Relaxed surfaces of LiNb6Cl19 (Pmma)

Miller indices refer to the conventional cell with roughly a = 28.1 Å, b = 6.8 Å, c = 6.4 Å. A slab's termination, or an adsorbate's site, needn't be the most stable one. Unless it was free, the lattice is the bulk crystal's, which may come from another functional.

A (001) slab (76 Cl, 4 Li and 24 Nb atoms), relaxed in r2SCAN+rVV10:
104
Lattice="6.7718 0 0 0 28.0512 0 0 0 28.635" pbc="T T F"
Cl 3.386 21.038 7.363
Cl 1.676 18.233 8.004
Cl 5.096 18.233 8.004
Cl 1.676 23.844 8.004
Cl 5.096 23.844 8.004
Cl 3.386 15.432 8.964
Cl 3.386 26.645 8.964
Cl 0 15.589 9.138
Cl 0 26.488 9.138
Nb 3.386 19.338 9.265
Nb 3.386 22.739 9.265
Nb 1.949 17 10.106
Nb 4.823 17 10.106
Nb 1.949 25.076 10.106
Nb 4.823 25.076 10.106
Cl 1.719 1.527 10.208
Cl 5.053 1.527 10.208
Cl 1.719 12.499 10.208
Cl 5.053 12.499 10.208
Cl 1.771 21.038 10.203
Cl 5.001 21.038 10.203
Cl 3.386 4.324 10.658
Cl 3.386 9.702 10.658
Cl 0 18.349 11.007
Cl 0 23.728 11.007
Li 0 0.003 11.138
Li 0 14.023 11.138
Cl 0 4.295 11.184
Cl 0 9.731 11.184
Cl 3.386 18.389 11.512
Cl 3.386 23.688 11.512
Cl 1.775 7.013 11.95
Cl 4.997 7.013 11.95
Cl 1.72 15.603 12.031
Cl 5.052 15.603 12.031
Cl 1.72 26.474 12.031
Cl 5.052 26.474 12.031
Nb 1.949 2.962 12.103
Nb 4.822 2.962 12.103
Nb 1.949 11.064 12.103
Nb 4.822 11.064 12.103
Nb 3.386 5.31 12.899
Nb 3.386 8.716 12.899
Cl 0 1.566 13.108
Cl 0 12.46 13.108
Cl 3.386 1.421 13.279
Cl 3.386 12.604 13.279
Cl 3.386 21.038 13.829
Cl 1.668 4.235 14.171
Cl 5.104 4.235 14.171
Cl 1.668 9.79 14.171
Cl 5.104 9.79 14.171
Cl 1.668 18.261 14.464
Cl 5.104 18.261 14.464
Cl 1.668 23.816 14.464
Cl 5.104 23.816 14.464
Cl 3.386 7.013 14.806
Cl 3.386 15.447 15.356
Cl 3.386 26.63 15.356
Cl 0 15.591 15.527
Cl 0 26.486 15.527
Nb 3.386 19.335 15.736
Nb 3.386 22.742 15.736
Nb 1.949 16.987 16.532
Nb 4.822 16.987 16.532
Nb 1.949 25.09 16.532
Nb 4.822 25.09 16.532
Cl 1.72 1.577 16.604
Cl 5.052 1.577 16.604
Cl 1.72 12.449 16.604
Cl 5.052 12.449 16.604
Cl 1.775 21.038 16.685
Cl 4.997 21.038 16.685
Cl 3.386 4.363 17.123
Cl 3.386 9.662 17.123
Li 0 14.029 17.497
Cl 0 18.321 17.451
Cl 0 23.756 17.451
Li 0 28.048 17.497
Cl 0 4.323 17.628
Cl 0 9.703 17.628
Cl 3.386 18.349 17.977
Cl 3.386 23.728 17.977
Cl 1.771 7.013 18.432
Cl 5.001 7.013 18.432
Cl 1.719 15.553 18.427
Cl 5.053 15.553 18.427
Cl 1.719 26.524 18.427
Cl 5.053 26.524 18.427
Nb 1.949 2.975 18.529
Nb 4.823 2.975 18.529
Nb 1.949 11.051 18.529
Nb 4.823 11.051 18.529
Nb 3.386 5.312 19.37
Nb 3.386 8.713 19.37
Cl 0 1.564 19.497
Cl 0 12.462 19.497
Cl 3.386 1.406 19.671
Cl 3.386 12.619 19.671
Cl 1.676 4.207 20.631
Cl 5.096 4.207 20.631
Cl 1.676 9.819 20.631
Cl 5.096 9.819 20.631
Cl 3.386 7.013 21.272

A (101) slab (76 Cl, 4 Li and 24 Nb atoms), relaxed in r2SCAN+rVV10 with the first 39 atoms held:
104
Lattice="6.7718 0 0 0 28.7745 0 0 0 28.3733" pbc="T T F"
Cl 1.774 22.132 11.776
Cl 4.998 22.132 11.776
Cl 3.386 27.875 11.763
Cl 0 19.314 11.946
Cl 0 27.694 11.902
Cl 1.719 16.407 12.298
Cl 5.052 16.407 12.298
Cl 3.386 19.237 12.437
Nb 1.949 26.107 12.55
Nb 4.823 26.107 12.55
Cl 0 13.136 12.65
Cl 3.386 13.238 12.854
Cl 3.386 7.436 13.128
Cl 1.663 10.294 13.116
Cl 5.109 10.294 13.116
Cl 0 24.596 13.153
Cl 1.719 1.713 13.64
Cl 5.052 1.713 13.64
Cl 3.386 24.452 13.629
Li 0 0 14.187
Cl 3.386 4.323 14.744
Cl 1.719 27.062 14.733
Cl 5.052 27.062 14.733
Cl 0 4.178 15.22
Cl 3.386 21.339 15.246
Cl 1.663 18.48 15.257
Cl 5.109 18.48 15.257
Cl 3.386 15.536 15.519
Cl 0 15.639 15.723
Nb 1.949 2.668 15.823
Nb 4.823 2.668 15.823
Cl 3.386 9.537 15.936
Cl 1.719 12.368 16.075
Cl 5.052 12.368 16.075
Cl 0 9.461 16.427
Cl 0 1.08 16.471
Cl 3.386 0.9 16.61
Cl 1.774 6.643 16.597
Cl 4.998 6.643 16.597
Cl 1.78 3.015 7.432
Cl 4.992 3.015 7.432
Li 0 1.811 8.061
Cl 3.386 5.728 8.483
Cl 0 5.545 8.933
Cl 1.675 19.897 8.992
Cl 5.097 19.897 8.992
Cl 3.386 22.765 8.999
Cl 3.386 16.95 9.277
Cl 0 17.062 9.483
Nb 1.964 4.098 9.62
Nb 4.808 4.098 9.62
Cl 3.386 10.97 9.67
Cl 1.717 13.795 9.832
Cl 5.054 13.795 9.832
Cl 0 10.884 10.187
Cl 1.676 25.352 10.231
Cl 5.096 25.352 10.231
Cl 0 2.486 10.294
Cl 1.772 8.062 10.342
Cl 5 8.062 10.342
Cl 3.386 2.326 10.449
Nb 3.386 20.682 10.474
Nb 1.948 18.213 10.753
Nb 4.823 18.213 10.753
Nb 3.386 6.208 10.891
Li 0 15.092 11.072
Nb 3.386 23.998 11.232
Nb 1.949 11.99 11.375
Nb 4.823 11.99 11.375
Nb 3.386 9.528 11.646
Cl 1.665 4.875 11.902
Cl 5.107 4.875 11.902
Cl 1.663 23.902 16.503
Cl 5.109 23.902 16.503
Nb 3.386 19.262 16.735
Nb 1.95 16.79 17.002
Nb 4.821 16.79 17.002
Nb 3.386 4.774 17.144
Li 0 13.715 17.318
Nb 3.386 22.58 17.495
Nb 1.949 10.563 17.624
Nb 4.823 10.563 17.624
Nb 3.386 8.094 17.903
Cl 1.773 20.697 18.027
Cl 4.999 20.697 18.027
Cl 3.386 26.465 17.971
Cl 1.675 3.424 18.133
Cl 5.097 3.424 18.133
Cl 0 26.26 18.114
Cl 0 17.882 18.19
Cl 1.723 14.974 18.541
Cl 5.049 14.974 18.541
Cl 3.386 17.808 18.706
Nb 1.934 24.725 18.829
Nb 4.837 24.725 18.829
Cl 0 11.711 18.889
Cl 3.386 11.826 19.095
Cl 3.386 6.009 19.369
Cl 1.675 8.878 19.381
Cl 5.097 8.878 19.381
Cl 0 23.185 19.382
Cl 3.386 23.037 19.901
Cl 1.726 25.679 20.929
Cl 5.046 25.679 20.929
